Relaxed structures: I4/m Ti5Se4(110) on Fm-3m Au(110)

3 cells of Ti5Se4(110) on 6 of Au(110), with [1-1-3] along [1-1-4]; the film is strained by +4.3% and −3.7% in the plane and −0.1% along its normal. The learned potential PET-MAD placed the film on the substrate, for up to three pairs of terminations. DFT then relaxed up to 6 Å on each side of the interface, with the rest of the substrate held and the rest of the film rigid, and the same atoms of each slab alone.

The interface (48 Au, 24 Se and 30 Ti atoms), relaxed in r2SCAN+rVV10:
102
Lattice="2.9074 8.2232 0 -8.722 0 0 0 0 38.4" pbc="T T F"
Au -7.262 2.052 7.412
Au -4.355 2.052 7.412
Au -1.448 2.052 7.412
Au -4.355 6.164 7.412
Au -1.448 6.164 7.412
Au 1.46 6.164 7.412
Au -5.81 4.108 8.671
Au -2.903 4.108 8.671
Au 0.004 4.108 8.671
Au -5.81 8.22 8.671
Au -2.903 8.22 8.671
Au 0.004 8.22 8.671
Au -7.264 2.054 10.255
Au -4.357 2.054 10.255
Au -1.45 2.054 10.255
Au -4.357 6.166 10.255
Au -1.45 6.166 10.255
Au 1.458 6.166 10.255
Au -8.72 0.001 11.669
Au -5.813 0.001 11.669
Au -2.906 0.001 11.669
Au -5.813 4.112 11.669
Au -2.906 4.112 11.669
Au 0.001 4.112 11.669
Au -1.475 2.067 13.143
Au -4.35 6.166 13.15
Au 1.443 6.16 13.139
Au -7.258 2.05 13.158
Au -4.371 2.051 13.168
Au -1.466 6.182 13.163
Au -0.012 0.005 14.495
Au -2.932 0.012 14.571
Au -5.816 4.104 14.559
Au -2.916 4.106 14.6
Au -0.006 4.097 14.563
Au -5.829 0.013 14.662
Au -1.494 2.072 16.076
Au -4.36 6.137 16.073
Au -1.461 6.186 16.113
Au 1.403 6.174 16.053
Au -7.226 2.04 16.15
Au -4.409 2.064 16.199
Au -0.012 0.018 17.255
Au -5.892 4.166 17.385
Au -0.078 8.22 17.388
Au 0.02 4.062 17.452
Au -2.82 4.179 17.462
Au -2.996 8.059 17.683
Se -1.862 0.615 19.74
Ti -1.23 3.153 19.702
Ti -3.147 5.925 19.675
Se -5.741 6.079 19.732
Ti -7.93 0.353 19.784
Se -3.824 3.335 19.81
Se -7.473 2.815 20.466
Se -0.671 5.578 20.462
Se -5.46 0.11 20.553
Ti -3.52 1.485 21.515
Ti -5.484 4.225 21.496
Ti 1.325 6.97 21.47
Ti -0.61 1.495 21.949
Ti -2.558 4.265 21.928
Ti -4.464 6.965 21.932
Ti -6.454 1.504 22.436
Ti 0.331 4.222 22.397
Ti -1.572 6.949 22.435
Se -2.507 0.138 23.436
Se -4.458 2.894 23.44
Se -6.398 5.637 23.421
Ti -1.962 2.59 24.103
Ti -3.902 5.348 24.099
Ti -5.827 8.084 24.113
Se 0.617 2.378 24.194
Se -1.315 5.1 24.194
Se -3.245 7.854 24.192
Se -2.789 2.006 26.521
Se -4.727 4.747 26.521
Se 2.057 7.488 26.521
Ti -0.211 1.779 26.557
Ti -2.149 4.52 26.557
Ti -4.088 7.261 26.557
Se -6.426 1.496 27.294
Se 0.357 4.237 27.294
Se -1.581 6.978 27.294
Ti -2.508 0.152 28.286
Ti -4.446 2.893 28.286
Ti -6.384 5.635 28.286
Ti -8.331 0.146 28.718
Ti -1.547 2.887 28.718
Ti -3.485 5.628 28.718
Ti -5.43 0.144 29.247
Ti -7.368 2.885 29.247
Ti -0.584 5.627 29.247
Se -3.459 1.534 30.252
Se -5.398 4.275 30.252
Se 1.386 7.016 30.252
Ti -0.944 1.257 30.69
Ti -2.882 3.998 30.69
Ti -4.821 6.739 30.69
Se -7.133 0.993 30.999
Se -0.35 3.734 30.999
Se -2.288 6.475 30.999

The strained slab of I4/m Ti5Se4(110) alone (24 Se and 30 Ti atoms), relaxed in r2SCAN+rVV10:
54
Lattice="2.9074 8.2232 0 -8.722 0 0 0 0 25.6" pbc="T T F"
Se -1.836 0.637 7.142
Se -3.774 3.378 7.142
Se -5.713 6.12 7.142
Ti -8.03 0.369 7.454
Ti -1.246 3.11 7.454
Ti -3.184 5.851 7.454
Se -5.515 0.092 7.893
Se -7.453 2.833 7.893
Se -0.669 5.574 7.893
Ti -3.552 1.479 8.893
Ti -5.491 4.221 8.893
Ti 1.293 6.962 8.893
Ti -0.629 1.491 9.411
Ti -2.567 4.232 9.411
Ti -4.506 6.973 9.411
Ti -6.431 1.5 9.851
Ti 0.353 4.242 9.851
Ti -1.585 6.982 9.851
Se -2.527 0.148 10.844
Se -4.465 2.889 10.844
Se -6.404 5.631 10.844
Ti -1.968 2.599 11.532
Ti -3.906 5.34 11.532
Ti -5.845 8.082 11.532
Se 0.619 2.373 11.621
Se -1.32 5.114 11.621
Se -3.258 7.855 11.621
Ti -0.23 1.773 13.992
Se -2.807 2 13.957
Ti -2.168 4.514 13.992
Se -4.745 4.741 13.957
Ti -4.106 7.255 13.992
Se 2.038 7.482 13.957
Se -6.445 1.49 14.729
Se 0.339 4.231 14.729
Se -1.599 6.972 14.729
Ti -2.526 0.146 15.721
Ti -4.464 2.888 15.721
Ti -6.402 5.629 15.721
Ti -8.349 0.14 16.153
Ti -1.565 2.881 16.153
Ti -3.504 5.622 16.153
Ti -5.449 0.138 16.683
Ti -7.387 2.879 16.683
Ti -0.603 5.62 16.683
Se -3.478 1.528 17.687
Se -5.416 4.269 17.687
Se 1.368 7.01 17.687
Ti -0.963 1.251 18.125
Ti -2.901 3.992 18.125
Ti -4.839 6.733 18.125
Se -7.152 0.987 18.434
Se -0.368 3.728 18.434
Se -2.306 6.469 18.434
